Relaxed point defects in Mg3N2 (Ia-3)

Each is one defect in a periodic cell, named by the atoms that it adds and removes. Nearby atoms may have rearranged, and its site needn't be the most stable one. Unless it was free, the lattice is the bulk crystal's, which may come from another functional.

Fe in place of one Mg atom (FeMg47N32, charge +1, atomic moments summing to 4.6 μB), relaxed in HSE06:
80
Lattice="0 0 -9.9319 0 9.9319 0 9.9319 0 0" pbc="T T T"
Mg 3.587 1.321 -8.961
Mg 6.348 3.657 -8.966
Mg 1.383 6.28 -8.966
Mg 8.552 8.619 -8.961
Mg 6.285 0.974 -8.554
Mg 8.965 1.385 -8.62
Mg 0.974 3.585 -8.618
Mg 3.656 4.001 -8.552
Mg 8.618 5.936 -8.564
Mg 5.94 6.352 -8.624
Mg 3.997 8.559 -8.621
Mg 1.315 8.964 -8.554
N 4.96 2.481 -7.753
N 0.004 7.456 -7.755
N 7.142 4.972 -7.458
N 2.783 0.012 -7.441
N 7.769 0.007 -7.438
N 2.174 4.958 -7.447
N 0.005 2.482 -7.139
N 4.965 7.457 -7.146
Mg 1.303 0.981 -6.367
Mg 8.611 4.006 -6.362
Mg 3.653 5.937 -6.35
Mg 4.005 1.364 -6.285
Mg 5.936 3.592 -6.285
Mg 0.97 6.343 -6.286
Mg 8.95 8.548 -6.281
Mg 6.279 8.968 -6.347
Mg 8.544 1.339 -5.939
Mg 1.356 3.661 -5.928
Mg 6.345 6.285 -5.943
Mg 3.584 8.614 -5.942
N 4.958 0.008 -4.965
N 7.446 2.795 -4.975
N 4.958 4.962 -4.969
N 9.929 4.97 -4.974
N 2.478 7.146 -4.97
N 7.458 7.769 -4.965
N 0.023 0.065 -4.894
N 2.41 2.149 -4.892
Mg 6.356 1.318 -3.998
Mg 3.583 3.663 -3.974
Mg 8.552 6.274 -4.006
Mg 1.377 8.587 -4
Mg 8.971 3.574 -3.693
Mg 3.993 6.348 -3.658
Mg 5.933 8.554 -3.657
Mg 3.687 0.974 -3.578
Fe 1.008 1.332 -3.644
Mg 6.284 3.993 -3.595
Mg 1.313 5.931 -3.591
Mg 8.607 8.953 -3.56
N 4.964 2.482 -2.794
N 0.001 7.453 -2.798
N 2.141 0.037 -2.521
N 7.137 0.001 -2.485
N 2.789 4.968 -2.485
N 7.771 4.953 -2.491
N 0.056 2.421 -2.272
N 4.96 7.458 -2.183
Mg 8.613 0.95 -1.383
Mg 1.336 4.001 -1.381
Mg 6.282 5.935 -1.389
Mg 3.651 8.957 -1.38
Mg 5.939 1.382 -1.319
Mg 4.003 3.588 -1.311
Mg 8.963 6.341 -1.324
Mg 0.945 8.54 -1.303
Mg 8.542 3.658 -0.985
Mg 3.589 6.282 -0.976
Mg 6.344 8.619 -0.973
Mg 1.384 1.313 -0.948
N 0.003 0.008 -0.008
N 4.958 0.008 -0.008
N 7.463 2.179 -0.013
N 2.48 2.789 -0.005
N 0.004 4.95 -0.018
N 4.967 4.968 -0.005
N 7.456 7.144 -0.013
N 2.477 7.77 -0.017

Fe in place of one Mg atom (FeMg47N32, atomic moments summing to 3.7 μB), loosely relaxed in HSE06:
80
Lattice="0 0 -9.9319 0 9.9319 0 9.9319 0 0" pbc="T T T"
N 2.489 7.751 -9.93
N 4.973 9.929 -9.93
Mg 3.588 1.312 -8.965
Mg 6.348 3.65 -8.966
Mg 1.385 6.28 -8.959
Mg 8.558 8.618 -8.962
Mg 6.287 0.974 -8.557
Mg 8.97 1.38 -8.622
Mg 0.976 3.582 -8.618
Mg 3.657 3.996 -8.553
Mg 8.622 5.937 -8.56
Mg 5.942 6.348 -8.622
Mg 3.997 8.554 -8.619
Mg 1.318 8.966 -8.55
N 4.972 2.483 -7.765
N 0.001 7.451 -7.754
N 2.177 4.966 -7.452
N 7.147 4.97 -7.456
N 2.792 0.004 -7.45
N 7.761 0.001 -7.447
N -0.001 2.486 -7.145
N 4.97 7.451 -7.148
Mg 8.617 3.998 -6.358
Mg 1.332 0.995 -6.335
Mg 4.008 1.383 -6.283
Mg 5.936 3.593 -6.283
Mg 3.654 5.94 -6.348
Mg 0.974 6.346 -6.283
Mg 8.957 8.551 -6.281
Mg 6.278 8.967 -6.345
Mg 8.55 1.326 -5.944
Mg 1.373 3.651 -5.921
Mg 6.348 6.286 -5.941
Mg 3.586 8.62 -5.943
N 0.003 0.012 -4.955
N 2.507 2.191 -4.998
N 7.444 2.788 -4.971
N 4.972 4.975 -4.967
N 9.927 4.978 -4.975
N 2.482 7.149 -4.966
N 7.454 7.764 -4.964
N 4.958 9.929 -4.968
Mg 6.32 1.315 -3.997
Mg 3.588 3.656 -4.001
Mg 8.551 6.28 -4.001
Mg 1.395 8.624 -3.979
Mg 8.97 3.591 -3.68
Mg 3.996 6.347 -3.653
Mg 5.928 8.557 -3.655
Mg 3.58 0.994 -3.603
Fe 0.804 1.35 -3.645
Mg 6.282 3.992 -3.589
Mg 1.314 5.944 -3.59
Mg 8.615 8.954 -3.571
N 4.96 2.485 -2.789
N 9.931 7.451 -2.792
N 7.14 -0.001 -2.485
N 2.786 4.97 -2.485
N 7.765 4.963 -2.488
N 2.193 9.905 -2.473
N 0.007 2.475 -2.201
N 4.977 7.444 -2.176
Mg 8.617 0.959 -1.374
Mg 1.325 3.998 -1.377
Mg 6.285 5.933 -1.386
Mg 3.667 8.957 -1.384
Mg 5.931 1.377 -1.32
Mg 3.997 3.588 -1.318
Mg 8.967 6.345 -1.318
Mg 0.979 8.547 -1.31
Mg 1.401 1.302 -0.999
Mg 8.551 3.651 -0.984
Mg 3.592 6.28 -0.971
Mg 6.353 8.617 -0.971
N 0.005 0.001 -0.005
N 7.456 2.178 -0.008
N 2.484 2.787 -0.006
N 0.003 4.96 -0.008
N 4.971 4.965 -0.004
N 7.456 7.141 -0.007

Fe in place of one Mg atom (FeMg47N32, charge -1, atomic moments summing to 3 μB), loosely relaxed in HSE06:
80
Lattice="0 0 -9.9319 0 9.9319 0 9.9319 0 0" pbc="T T T"
N 0.004 4.961 -9.93
N 2.491 7.75 -9.926
N 0.008 9.929 -9.916
N 4.972 9.921 -9.921
Mg 3.589 1.307 -8.97
Mg 6.353 3.647 -8.975
Mg 1.386 6.287 -8.964
Mg 8.563 8.616 -8.959
Mg 6.294 0.972 -8.564
Mg 8.979 1.38 -8.619
Mg 0.982 3.583 -8.615
Mg 3.661 3.993 -8.554
Mg 8.624 5.937 -8.559
Mg 5.943 6.348 -8.624
Mg 3.996 8.553 -8.619
Mg 1.317 8.977 -8.536
N 4.995 2.488 -7.794
N 0.001 7.444 -7.754
N 2.806 0 -7.45
N 2.186 4.984 -7.465
N 7.147 4.973 -7.461
N 7.758 9.928 -7.45
N 4.974 7.45 -7.152
N 0.007 2.495 -7.141
Mg 8.617 3.997 -6.361
Mg 1.381 1.021 -6.263
Mg 4.055 1.384 -6.313
Mg 5.933 3.595 -6.286
Mg 3.662 5.944 -6.346
Mg 0.98 6.349 -6.286
Mg 8.956 8.543 -6.279
Mg 6.283 8.968 -6.339
Mg 8.579 1.32 -5.934
Mg 1.395 3.66 -5.92
Mg 6.359 6.293 -5.941
Mg 3.588 8.625 -5.941
N 2.639 2.27 -5.115
N 7.438 2.783 -4.977
N 5 5.002 -4.964
N 9.929 4.987 -4.985
N 2.487 7.147 -4.967
N 7.453 7.764 -4.957
N 0.027 9.884 -5.009
N 4.956 9.921 -4.976
Mg 6.293 1.312 -3.995
Mg 3.622 3.676 -4.026
Mg 8.557 6.282 -3.993
Mg 1.403 8.632 -3.973
Mg 9.006 3.575 -3.687
Mg 3.999 6.353 -3.651
Mg 3.499 1.036 -3.641
Mg 6.305 3.991 -3.592
Mg 1.316 5.943 -3.59
Mg 5.919 8.561 -3.648
Fe 0.414 1.21 -3.525
Mg 8.618 8.98 -3.548
N 4.96 2.498 -2.787
N 0.003 7.433 -2.783
N 2.791 4.975 -2.486
N 7.766 4.968 -2.48
N 2.21 9.89 -2.466
N 7.077 9.915 -2.472
N 4.974 7.433 -2.17
N 0.002 2.507 -2.139
Mg 8.61 0.933 -1.392
Mg 1.325 3.998 -1.379
Mg 6.282 5.931 -1.387
Mg 3.671 8.958 -1.388
Mg 5.916 1.367 -1.323
Mg 3.997 3.593 -1.325
Mg 8.975 6.337 -1.313
Mg 0.974 8.568 -1.318
Mg 1.404 1.305 -1.023
Mg 8.553 3.641 -0.984
Mg 3.592 6.284 -0.971
Mg 6.341 8.612 -0.969
N 7.452 2.171 -0.009
N 2.49 2.789 -0.006
N 4.973 4.968 -0.003
N 7.456 7.14 -0.007

Fe in place of one Mg atom (FeMg47N32, charge -2, atomic moments summing to 2.6 μB), relaxed in HSE06:
80
Lattice="0 0 -9.9319 0 9.9319 0 9.9319 0 0" pbc="T T T"
N 2.49 7.757 -9.924
N 0.011 9.928 -9.918
N 4.97 9.922 -9.919
Mg 3.585 1.308 -8.976
Mg 6.36 3.645 -8.983
Mg 1.389 6.284 -8.968
Mg 8.56 8.618 -8.967
Mg 6.299 0.962 -8.571
Mg 8.983 1.377 -8.625
Mg 0.98 3.585 -8.618
Mg 3.658 3.998 -8.558
Mg 8.622 5.928 -8.562
Mg 5.938 6.344 -8.619
Mg 3.998 8.551 -8.614
Mg 1.319 8.981 -8.542
N 4.998 2.485 -7.798
N -0.001 7.446 -7.759
N 2.179 4.98 -7.459
N 7.147 4.971 -7.455
N 2.801 0.001 -7.447
N 7.766 0.001 -7.446
N 0.003 2.493 -7.146
N 4.976 7.452 -7.141
Mg 8.62 4.002 -6.354
Mg 1.379 1.022 -6.255
Mg 4.056 1.382 -6.317
Mg 5.927 3.598 -6.29
Mg 3.659 5.938 -6.346
Mg 0.976 6.352 -6.286
Mg 8.959 8.544 -6.279
Mg 6.285 8.976 -6.337
Mg 8.573 1.327 -5.933
Mg 1.391 3.656 -5.918
Mg 6.359 6.294 -5.932
Mg 3.589 8.627 -5.935
N 2.643 2.269 -5.117
N 7.433 2.791 -4.977
N 0.001 4.989 -4.981
N 4.996 5 -4.964
N 2.488 7.146 -4.968
N 7.452 7.773 -4.955
N 0.018 9.891 -5.01
N 4.955 9.924 -4.973
Mg 6.295 1.311 -3.998
Mg 3.618 3.676 -4.03
Mg 8.558 6.289 -4
Mg 1.402 8.638 -3.977
Mg 9.011 3.576 -3.687
Mg 3.495 1.03 -3.643
Mg 6.302 3.998 -3.594
Mg 1.321 5.944 -3.594
Mg 4.005 6.355 -3.648
Mg 5.913 8.561 -3.644
Fe 0.386 1.204 -3.523
Mg 8.614 8.985 -3.548
N 4.957 2.497 -2.796
N 0.004 7.435 -2.789
N 2.796 4.978 -2.487
N 7.777 4.962 -2.492
N 2.219 9.883 -2.465
N 7.07 9.912 -2.47
N 4.977 7.429 -2.163
N 0.002 2.511 -2.133
Mg 8.612 0.924 -1.393
Mg 1.329 4.005 -1.377
Mg 6.294 5.922 -1.382
Mg 3.674 8.96 -1.382
Mg 5.911 1.367 -1.325
Mg 4.003 3.593 -1.326
Mg 8.975 6.337 -1.318
Mg 0.975 8.567 -1.319
Mg 1.409 1.303 -1.028
Mg 8.55 3.642 -0.973
Mg 3.592 6.281 -0.959
Mg 6.343 8.608 -0.958
N 7.454 2.158 -0.014
N 2.49 2.792 -0.01
N 0.007 4.964 -0.002
N 4.976 4.965 -0.004
N 7.458 7.132 -0.002
